Relaxed structures from a DFT study of N on O's site in amorphous InGaZnO4 of low density (4.75 g/cm³)

They can include metastable forms and reference structures, such as a clean host or a free molecule. Learned potentials proposed many of the starting structures, and made any amorphous part.

A periodic cell (Ga24In24NO95Zn24, charge -1), relaxed in HSE06:
168
Lattice="13.7357 0 0 0 13.7357 0 0 0 13.7357" pbc="T T T"
Ga 3.136 6.063 0.007
Ga 9.728 1.871 0.131
O 13.076 3.229 0.072
O 4.646 4.98 0.102
O 3.666 7.765 0.058
O 9.196 9.625 0.136
Ga 9.296 5.084 0.225
Ga 13.152 11.659 0.161
O 7.915 1.273 0.264
O 9.163 12.507 0.307
O 6.522 7.522 0.416
Ga 6.246 5.733 0.568
O 6.466 11.911 0.729
O 10.184 3.548 0.815
O 11.991 12.878 0.891
In 1.354 3.373 1.007
Zn 8.285 8.117 0.999
Zn 5.149 8.665 0.975
O 1.024 11.489 0.992
In 4.219 1.86 1.098
O 1.801 5.493 1.078
O 4.004 13.489 1.393
O 0.629 0.895 1.545
Ga 12.025 3.877 1.493
O 9.137 6.43 1.456
O 0.659 8.672 1.505
In 8.362 11.008 1.509
Zn 2.028 13.172 1.486
O 11.732 5.685 1.704
In 0.086 6.518 1.661
O 9.891 1.041 2.007
O 4.45 10.007 2.002
Zn 7.869 0.849 2.23
Ga 10.757 13.202 2.246
O 2.793 2.765 2.348
O 0.061 4.142 2.434
O 6.349 5.398 2.394
O 7.78 9.324 2.522
Zn 5.452 12.166 2.54
Ga 10.341 6.128 2.833
In 0.936 10.345 2.791
O 5.33 2.632 2.881
O 8.127 2.713 2.882
O 9.814 11.754 2.88
O 11.642 2.869 3.027
Ga 6.734 3.782 3.158
O 6.603 13.614 3.187
Zn 0.094 0.128 3.342
Zn 3.76 3.96 3.335
Ga 9.863 2.758 3.446
O 1.51 12.52 3.421
O 13.505 6.869 3.616
O 12.771 10.159 3.666
O 11.986 13.181 3.672
Ga 4.105 9.725 3.776
O 9.722 4.728 3.939
O 10.484 7.631 3.852
Zn 12.35 8.344 3.947
Zn 8.7 8.677 4.028
In 5.889 6.584 4.066
Zn 5.533 1.028 4.223
In 13.325 3.276 4.183
O 4.658 11.46 4.204
O 2.287 9.893 4.337
O 4.181 5.385 4.363
In 11.147 11.174 4.368
O 4.604 8.123 4.543
O 7.788 7.022 4.663
O 3.739 0.617 4.938
O 6.831 4.514 4.917
In 2.966 12.413 4.91
O 13.579 1.379 4.96
O 9.996 1.679 4.95
Zn 11.595 0.583 5.17
Ga 8.555 5.378 5.248
Ga 13.714 6.478 5.386
O 9.783 9.74 5.362
Zn 3.382 6.712 5.476
O 13.533 4.645 5.634
O 1.585 7.21 5.84
O 12.479 7.74 5.943
O 5.712 1.916 6.048
In 10.495 7.9 6.213
O 11.129 12.014 6.219
Zn 1.848 9.724 6.275
Ga 3.837 1.541 6.503
Ga 6.629 3.43 6.457
O 9.473 6.189 6.639
O 8.47 3.712 6.698
O 2.465 11.545 6.685
Zn 0.337 0.967 6.831
In 9.784 2.148 6.922
O 11.48 0.866 7.157
Zn 10.008 10.7 7.173
O 2.36 0.645 7.383
O 3.654 6.312 7.433
O 3.457 2.964 7.545
Zn 13.187 4.101 7.46
O 13.586 12.958 7.611
O 11.214 3.619 7.678
Ga 11.774 12.856 7.781
In 1.77 7.019 7.937
O 6.112 4.224 8
O 10.066 8.963 8.002
O 1.439 9.058 7.984
O 0.047 2.383 8.242
O 0.029 5.798 8.151
In 9.752 4.991 8.267
In 1.742 12.52 8.365
In 4.122 4.697 8.558
O 10.399 11.914 8.686
O 9.558 1.675 8.969
In 2.091 2.191 9.009
In 11.754 2.017 9.114
O 10.968 6.251 9.43
O 2.314 4.244 9.596
Ga 12.819 6.247 9.634
Ga 6.779 3.877 9.707
In 10.847 8.353 9.72
O 8.494 4.512 9.819
O 12.889 8.104 9.857
O 1.463 11.249 9.937
O 11.84 13.734 9.889
O 1.594 0.339 10.019
O 1.93 7.2 10.027
In 0.978 9.157 10.048
O 6.82 2.069 10.246
Ga 10.313 12.66 10.329
Ga 8.592 1.545 10.506
O 5.228 4.525 10.457
Zn 13.554 0.035 10.74
O 11.569 3.295 10.667
Ga 1.636 5.544 10.718
O 3.564 1.974 10.805
O 13.571 5.28 11.035
O 8.845 13.526 11.093
Zn 5.324 1.194 11.215
Zn 9.919 4.137 11.197
O 10.652 8.443 11.721
O 10.705 11.499 11.719
Zn 13.046 3.53 11.828
Ga 2.208 1.204 11.895
O 0.358 1.717 11.866
O 8.937 2.593 12.03
In 1.783 11.618 11.958
O 5.82 13.259 11.972
In 4.088 3.745 12.053
O 2.643 5.237 12.174
N 1.095 9.563 12.161
O 10.197 5.542 12.464
O 3.688 10.774 12.53
O 13.597 12.752 12.457
Zn 11.484 6.86 12.617
O 2.679 13.359 12.704
Ga 10.576 9.942 12.754
Zn 2.821 9.102 12.878
O 11.124 1.065 12.992
O 5.357 2.296 13.048
Zn 7.191 2.851 13.04
Zn 10.721 12.929 13.03
In 7.584 13.171 12.966
O 2.663 2.47 13.338
In 4.575 12.348 13.388
O 13.098 7.16 13.461
Ga 13.733 8.871 13.506
In 13.105 0.984 13.641
O 7.542 4.658 13.575
O 12.246 10.085 13.643
